Relaxed surfaces of Li3NbZn4S8 (P-4)

Miller indices refer to the conventional cell with roughly a = 5.5 Å, c = 21.5 Å. A slab's termination, or an adsorbate's site, needn't be the most stable one. Unless it was free, the lattice is the bulk crystal's, which may come from another functional.

A (001) slab (6 Li, 2 Nb, 16 S and 8 Zn atoms), relaxed in r2SCAN with the first 18 atoms held:
32
Lattice="5.4921 0 0 0 5.4921 0 0 0 36.5018" pbc="T T F"
Li 2.746 2.746 12.975
Zn 0 0 13.187
S 1.396 1.37 14.296
S 4.096 4.122 14.296
Zn 2.746 0 15.636
Zn 0 2.746 15.603
S 4.122 1.382 16.936
S 1.37 4.11 16.936
Zn 0 0 18.251
Zn 2.746 2.746 18.251
S 1.382 1.37 19.566
S 4.11 4.122 19.566
Zn 2.746 0 20.899
Zn 0 2.746 20.865
S 4.122 1.396 22.206
S 1.37 4.096 22.206
Zn 0 0 23.315
Li 2.746 2.746 23.527
Li 2.746 2.746 8.021
S 1.199 1.355 8.867
S 4.293 4.137 8.867
Li 2.746 0 10.239
Nb 0 2.746 10.214
S 4.22 1.396 11.561
S 1.273 4.096 11.561
S 1.349 1.235 24.955
S 4.143 4.257 24.955
Nb 2.746 0 26.289
Li 0 2.746 26.275
S 3.885 1.435 27.638
S 1.607 4.057 27.638
Li 0 0 28.333

A (001) slab (6 Li, 2 Nb, 16 S and 8 Zn atoms), relaxed in r2SCAN with the first 18 atoms held:
32
Lattice="5.4921 0 0 0 5.4921 0 0 0 36.2897" pbc="T T F"
Zn 0 0 12.454
Zn 2.746 2.746 12.454
S 1.382 1.37 13.769
S 4.11 4.122 13.769
Zn 2.746 0 15.102
Zn 0 2.746 15.068
S 4.122 1.396 16.409
S 1.37 4.096 16.409
Zn 0 0 17.518
Li 2.746 2.746 17.73
S 1.377 1.253 19.152
S 4.115 4.239 19.152
Nb 2.746 0 20.493
Li 0 2.746 20.491
S 4.031 1.318 21.838
S 1.461 4.174 21.838
Li 0 0 23.315
Li 2.746 2.746 23.315
Zn 0 0 8.249
S 1.497 1.496 8.444
S 3.995 3.996 8.444
Zn 2.746 0 9.803
Zn 0 2.746 9.8
S 4.126 1.368 11.138
S 1.366 4.124 11.138
S 1.329 1.462 24.79
S 4.163 4.03 24.79
Li 2.746 0 26.125
Nb 0 2.746 26.133
S 4.323 1.335 27.487
S 1.169 4.157 27.487
Li 2.746 2.746 28.266

A (103) slab (18 Li, 6 Nb, 48 S and 24 Zn atoms), relaxed in r2SCAN with the first 40 atoms held:
96
Lattice="5.4921 0 0 0 27.2636 0 0 0 28.7516" pbc="T T F"
Li 2.746 11.738 11.766
Zn 0 25.536 11.892
S 1.253 9.839 12.054
S 4.122 23.652 12.158
Li 2.746 7.878 12.285
S 1.396 5.994 12.583
S 4.115 19.866 12.61
Zn 0 21.925 12.6
Zn 2.746 4.098 12.864
Li 0 17.897 12.991
S 1.37 2.228 13.18
S 4.031 15.961 13.315
Zn 2.746 0.356 13.472
Li 0 13.987 13.472
S 4.174 11.927 13.744
S 1.382 25.74 13.773
Nb 0 10.079 13.955
Zn 2.746 23.85 14.06
S 4.239 8.184 14.235
Zn 0 6.05 14.345
S 1.37 21.965 14.382
Li 2.746 20.097 14.659
S 4.096 4.338 14.766
S 1.377 18.061 14.99
Zn 0 2.465 15.073
Nb 2.746 16.236 15.178
S 4.122 0.579 15.354
S 1.461 14.368 15.415
Li 2.746 12.328 15.66
Zn 0 25.96 15.66
S 1.318 10.375 15.791
S 4.11 24.084 15.957
Li 2.746 8.419 16.141
Zn 0 22.217 16.268
S 1.253 6.52 16.43
S 4.122 20.333 16.534
Li 2.746 4.559 16.661
S 1.396 2.675 16.959
S 4.115 16.547 16.986
Zn 0 18.606 16.976
S 1.204 13.181 7.609
Li 2.651 14.937 7.814
Li 2.563 11.165 8.117
S 1.396 9.226 8.162
S 1.307 5.441 8.728
S 3.831 19.616 8.927
Zn 2.408 7.385 8.973
S 1.258 1.723 9.306
S 4.311 15.469 9.298
Nb 0.018 13.486 9.518
Li 5.153 17.752 9.546
Zn 2.382 3.666 9.57
S 4.269 11.591 9.801
Zn 0.061 9.365 9.937
Li 5.232 23.437 9.862
S 1.17 25.26 9.879
Zn 2.309 27.216 10.148
S 4.149 7.649 10.407
S 1.197 21.506 10.539
Zn 0.041 5.761 10.664
Nb 2.661 19.727 10.803
Li 2.3 23.565 10.854
S 4.139 3.874 10.987
S 1.503 17.748 11.013
Zn 0.007 1.999 11.258
S 1.358 13.743 11.328
Li 2.798 15.711 11.276
S 4.086 0.108 11.572
Zn 2.744 0.839 17.299
Li 5.475 14.493 17.377
S 1.39 26.19 17.521
S 4.034 12.587 17.692
Zn 2.755 24.334 17.921
Li 0.011 10.621 18.013
S 4.167 8.602 18.125
S 1.408 22.438 18.12
Zn 5.193 2.788 18.41
Nb 5.433 6.676 18.351
Zn 2.776 20.552 18.499
S 4.127 4.801 18.68
S 1.413 18.66 18.733
Zn 5.127 26.399 18.968
S 4.016 1.072 19.236
S 1.418 14.752 19.303
Li 2.736 16.787 19.304
Nb 2.757 12.834 19.595
Zn 5.136 22.621 19.564
S 4.071 24.596 19.799
Li 2.58 8.806 19.88
S 1.527 11 19.95
S 1.239 6.868 20.116
Zn 5.175 18.882 20.208
S 4.059 20.84 20.408
Zn 5.109 15.133 20.695
S 4.22 17.083 21.12
S 4.107 13.183 21.367

A (102) slab (18 Li, 6 Nb, 48 S and 24 Zn atoms), relaxed in r2SCAN with the first 43 atoms held:
96
Lattice="5.4921 0 0 0 24.3411 0 0 0 29.5438" pbc="T T F"
S 4.115 22.534 11.642
S 1.382 4.18 11.73
S 4.096 10.125 11.653
Zn 0 8.338 12.291
Li 2.746 14.386 12.272
Zn 2.746 2.372 12.352
Li 0 20.665 12.37
S 4.122 6.533 12.907
S 1.253 12.57 12.897
S 1.37 0.576 13.008
S 4.031 18.819 13.037
Zn 0 4.735 13.547
Li 2.746 10.683 13.477
Li 0 16.906 13.547
Li 2.746 23.129 13.616
S 1.396 8.883 14.109
S 4.11 2.943 14.176
S 4.174 14.928 14.184
S 1.377 21.186 14.307
Zn 2.746 7.069 14.726
Nb 0 13.148 14.724
Zn 0 1.163 14.817
Nb 2.746 19.424 14.82
S 4.239 11.334 15.34
S 1.37 5.286 15.373
S 1.461 17.63 15.39
S 4.122 23.699 15.417
Zn 0 9.254 15.832
Zn 2.746 3.496 15.997
Li 2.746 15.667 15.997
Zn 0 22.079 16.163
S 1.318 13.769 16.477
S 4.115 20.055 16.543
S 1.382 1.702 16.631
S 4.096 7.647 16.554
Zn 0 5.859 17.192
Li 2.746 11.908 17.173
Li 0 18.187 17.271
Zn 2.746 24.235 17.253
S 4.122 4.054 17.808
S 1.253 10.091 17.798
S 4.031 16.341 17.938
S 1.37 22.439 17.909
S 1.094 2.933 7.9
S 3.97 8.812 7.936
S 1.209 15.307 8.025
S 3.846 21.516 8.09
Li 5.25 1.142 8.252
Zn 0.01 10.178 8.461
Li 2.528 13.529 8.71
Li 5.233 19.684 8.834
Zn 5.091 7.128 9.12
Li 2.353 1.598 9.176
S 3.968 5.264 9.205
S 1.506 11.431 9.332
S 4.211 17.509 9.259
S 1.268 23.74 9.341
Zn 0.082 3.657 9.749
Nb 5.48 15.743 9.813
Zn 2.771 9.468 9.883
Nb 2.662 21.995 9.885
S 4.189 13.808 10.386
S 1.356 7.73 10.466
S 1.439 20.133 10.494
S 4.179 1.819 10.56
Zn 5.401 11.916 11.031
Li 2.683 18.13 10.997
Zn 2.814 5.84 11.069
Zn 5.485 0.085 11.26
S 1.32 16.244 11.639
Li 2.723 8.297 18.318
Zn 0.076 2.371 18.447
Li 5.453 14.369 18.449
Li 2.739 20.59 18.403
S 1.406 6.418 19.026
S 4.108 0.48 19.105
S 4.17 12.437 19.114
S 1.404 18.7 19.233
Nb 5.429 10.575 19.649
Zn 2.76 4.513 19.715
Zn 0.065 23.118 19.659
Nb 2.71 16.787 19.763
S 4.342 21.108 20.237
Zn 5.111 6.516 20.316
S 4.141 8.773 20.259
S 1.434 15.056 20.337
Zn 2.363 1.05 20.444
S 1.221 2.915 20.362
Zn 5.068 18.962 20.536
Li 2.502 12.888 20.723
Zn 2.735 22.232 21.091
Li 2.505 7.222 21.204
S 1.225 11.02 21.392
S 3.815 5.347 21.591
S 3.968 17.354 21.591
S 1.277 23.687 21.616

A (111) slab (18 Li, 6 Nb, 48 S and 24 Zn atoms), relaxed in r2SCAN with the first 38 atoms held:
96
Lattice="7.767 0 0 3.8835 22.0662 0 0 0 27.0548" pbc="T T F"
Li 3.883 20.016 11.373
Li 7.767 20.016 11.373
S 3.892 10.278 11.6
S 7.759 10.277 11.609
Zn 5.825 11.59 11.839
Zn 9.709 11.556 11.833
S 2.024 2.063 12.019
S 5.743 2.032 12.192
Li 7.767 3.447 12.356
Zn 3.883 3.656 12.393
S 7.679 15.591 12.471
S 3.971 15.562 12.633
Nb 5.825 16.896 12.788
Li 9.709 16.894 12.788
S 1.937 7.348 13.045
S 5.83 7.345 13.061
Zn 3.883 8.641 13.285
Zn 7.767 8.641 13.285
S 3.782 21.132 13.521
S 7.868 21.124 13.568
Li 1.942 0.388 13.782
Nb 5.825 0.386 13.781
S 5.839 12.531 13.999
S 9.695 12.537 13.962
Zn 3.883 13.626 14.176
Li 7.767 13.835 14.213
S 3.865 4.404 14.514
S 7.785 4.409 14.486
Zn 1.942 5.726 14.736
Zn 5.825 5.692 14.73
S 5.849 17.896 14.836
S 9.685 17.86 15.036
Li 3.883 19.332 15.196
Li 7.767 19.332 15.196
S 3.875 9.593 15.432
S 7.775 9.595 15.423
Zn 1.942 10.906 15.662
Zn 5.825 10.873 15.656
S 9.707 18.674 7.134
S 2.028 2.445 8.313
Li 3.883 6.435 8.538
Li 3.835 13.355 8.559
S 3.801 15.887 8.598
S 7.793 15.953 8.598
Nb 9.706 17.218 8.799
Li 9.758 20.209 8.902
S 5.793 7.886 9.133
S 1.989 7.973 9.07
Li 5.781 17.103 9.173
S 3.983 21.744 9.625
S 7.765 21.692 9.578
Zn 7.772 8.89 9.844
Nb 2.015 0.868 9.921
Zn 3.896 8.946 9.867
S 5.761 13.048 10.049
Li 5.851 0.968 10.124
S 9.759 13.038 10.098
Zn 7.767 14.107 10.076
Zn 1.822 3.752 10.158
S 3.805 5.066 10.539
S 7.809 5.089 10.539
Li 3.87 14.451 10.651
S 9.727 18.57 10.73
Zn 1.852 6.509 10.95
Zn 5.892 6.399 10.978
S 5.802 18.522 11.165
S 5.895 1.333 15.826
S 1.879 1.348 15.898
Zn 7.896 2.802 16.21
S 3.897 14.829 16.24
Li 3.812 2.652 16.37
S 7.734 14.897 16.494
Nb 9.76 16.165 16.579
Li 5.763 16.299 16.616
S 1.949 6.673 16.844
S 5.815 6.707 16.807
Zn 7.775 7.914 17.14
Zn 3.874 7.937 17.158
S 3.933 20.275 17.349
S 7.67 20.367 17.332
Zn 7.786 12.892 17.544
Nb 5.769 21.63 17.568
S 5.81 11.883 17.808
S 9.741 11.862 17.824
Li 9.71 21.448 17.803
Li 3.878 13.215 17.945
Zn 5.77 4.744 18.032
Zn 1.974 4.675 18.073
S 7.729 3.66 18.328
S 3.899 3.687 18.52
S 9.995 16.996 18.546
Zn 1.918 9.869 18.933
Zn 5.853 9.892 18.921
S 3.891 8.836 19.295
S 7.762 8.768 19.301
S 1.844 0.511 19.506

A (110) slab (36 Li, 12 Nb, 96 S and 48 Zn atoms), relaxed in r2SCAN with the first 96 atoms held:
192
Lattice="7.767 0 0 0 43.4436 0 0 0 26.5949" pbc="T T F"
S 7.666 1.477 11.332
S 0.018 6.906 11.342
S 3.795 17.559 11.273
S 7.666 23.199 11.332
S 0.018 28.628 11.342
S 3.795 39.281 11.273
S 3.985 1.477 11.379
Li 1.942 2.824 11.356
Nb 5.825 2.822 11.356
S 3.865 6.906 11.37
Zn 1.942 8.246 11.356
Zn 5.825 8.213 11.356
S 0.008 12.176 11.351
S 3.875 12.176 11.36
Zn 1.942 13.509 11.356
Zn 5.825 13.475 11.356
S 0.088 17.559 11.438
Nb 1.942 18.9 11.356
Li 5.825 18.898 11.356
S 3.985 23.199 11.379
Li 1.942 24.546 11.356
Nb 5.825 24.544 11.356
S 3.865 28.628 11.37
Zn 5.825 29.935 11.356
Zn 1.942 29.968 11.356
S 0.008 33.898 11.351
S 3.875 33.898 11.36
Zn 1.942 35.231 11.356
Zn 5.825 35.197 11.356
S 0.088 39.281 11.438
Nb 1.942 40.622 11.356
Li 5.825 40.62 11.356
S 5.907 4.163 13.209
S 1.965 20.244 13.196
S 5.907 25.884 13.209
S 1.965 41.966 13.196
Li 0 0 13.297
Li 3.883 0 13.297
Li 3.883 5.585 13.297
Zn 0 5.797 13.297
S 1.946 9.546 13.306
S 5.821 9.546 13.289
Zn 0 10.861 13.297
Zn 3.883 10.861 13.297
S 1.956 14.816 13.316
S 5.811 14.816 13.279
Zn 0 15.925 13.297
Li 3.883 16.137 13.297
Li 0 21.722 13.297
Li 3.883 21.722 13.297
Li 3.883 27.307 13.297
Zn 0 27.519 13.297
S 1.946 31.267 13.306
S 5.821 31.267 13.289
Zn 0 32.583 13.297
Zn 3.883 32.583 13.297
S 1.956 36.538 13.316
S 5.811 36.538 13.279
Zn 0 37.647 13.297
Li 3.883 37.859 13.297
S 1.86 4.163 13.385
S 5.802 20.244 13.399
S 1.86 25.884 13.385
S 5.802 41.966 13.399
S 3.782 1.477 15.216
Nb 1.942 2.822 15.239
Li 5.825 2.824 15.239
S 3.902 6.906 15.225
Zn 1.942 8.213 15.239
Zn 5.825 8.246 15.239
S 3.892 12.176 15.235
S 7.759 12.176 15.244
Zn 1.942 13.475 15.239
Zn 5.825 13.509 15.239
S 7.679 17.559 15.157
Li 1.942 18.898 15.239
Nb 5.825 18.9 15.239
S 3.782 23.199 15.216
Nb 1.942 24.544 15.239
Li 5.825 24.546 15.239
S 3.902 28.628 15.225
Zn 1.942 29.935 15.239
Zn 5.825 29.968 15.239
S 3.892 33.898 15.235
S 7.759 33.898 15.244
Zn 1.942 35.197 15.239
Zn 5.825 35.231 15.239
S 7.679 39.281 15.157
Li 1.942 40.62 15.239
Nb 5.825 40.622 15.239
S 0.101 1.477 15.263
S 7.749 6.906 15.253
S 3.971 17.559 15.321
S 0.101 23.199 15.263
S 7.749 28.628 15.253
S 3.971 39.281 15.321
S 2.597 4.425 5.271
S 7.054 3.673 6.298
Li 4.721 4.613 6.429
Nb 1.099 4.782 6.85
S 0.378 7.12 7.035
S 7.609 17.391 7.255
S 0.016 12.186 7.405
S 4.064 12.155 7.41
S 3.877 17.31 7.359
S 4.236 6.819 7.467
Li 1.871 18.633 7.652
Zn 2.052 13.036 7.842
Zn 2.319 7.954 7.907
Zn 6.165 7.86 7.971
Zn 5.915 13.343 7.967
Nb 5.8 17.716 8.511
S 1.958 4.219 9.004
S 5.8 19.927 9.173
S 1.956 25.658 9.268
S 1.937 31.16 9.348
S 2.052 9.605 9.406
S 5.963 9.563 9.427
Zn 0.085 10.931 9.373
Zn 4.011 10.908 9.391
S 1.918 14.701 9.371
S 5.83 15.169 9.436
Zn 3.655 16.036 9.411
S 5.826 31.154 9.365
S 1.88 36.413 9.41
S 5.683 4.103 9.463
Zn 3.843 5.589 9.509
Li 0.245 16.16 9.468
S 1.899 20.203 9.458
S 5.715 25.832 9.525
S 5.842 36.511 9.488
Li 0.011 37.767 9.51
S 1.883 41.831 9.469
Li 0.161 27.04 9.574
S 5.798 42.099 9.626
Li 3.86 43.149 9.602
Li 7.708 43.194 9.551
Li 3.944 21.529 9.678
Li 7.63 21.515 9.662
Li 7.738 5.254 9.766
Zn 3.833 37.288 9.788
Zn 0 32.188 9.854
Zn 3.88 32.181 9.855
Zn 3.536 26.926 9.961
Zn 4.231 5.204 16.634
Zn 0 10.466 16.741
Zn 3.887 10.459 16.74
Zn 3.934 15.566 16.807
Li 0.029 26.976 16.829
Li 0.137 43.237 16.933
Li 3.823 43.251 16.917
Li 7.606 5.318 17.02
S 1.969 20.377 16.969
Li 3.907 21.427 16.993
Li 0.059 21.473 17.044
S 2.052 4.11 17.07
S 1.925 14.789 17.107
Li 7.756 16.045 17.085
S 5.884 20.11 17.126
S 2.084 25.825 17.132
Zn 3.924 27.311 17.085
Li 7.522 37.881 17.127
S 5.868 41.925 17.137
S 1.941 9.432 17.23
S 5.83 9.438 17.246
S 5.887 14.691 17.185
S 1.804 31.285 17.168
S 5.715 31.327 17.189
Zn 3.756 32.629 17.203
Zn 7.682 32.653 17.222
S 5.849 36.423 17.224
S 1.937 36.891 17.159
Zn 4.112 37.758 17.184
S 5.811 3.936 17.327
S 1.967 41.649 17.422
S 5.809 25.941 17.591
Nb 1.967 39.438 18.084
Zn 1.602 29.582 18.624
Zn 1.852 35.065 18.628
Zn 5.448 29.676 18.688
Zn 5.715 34.758 18.752
Li 5.896 40.355 18.942
S 3.531 28.541 19.128
S 3.703 33.877 19.185
S 7.751 33.907 19.19
S 3.89 39.032 19.236
S 0.158 39.113 19.34
S 7.389 28.842 19.56
Nb 6.668 26.504 19.745
Li 3.046 26.335 20.166
S 0.713 25.394 20.297
S 5.17 26.147 21.324
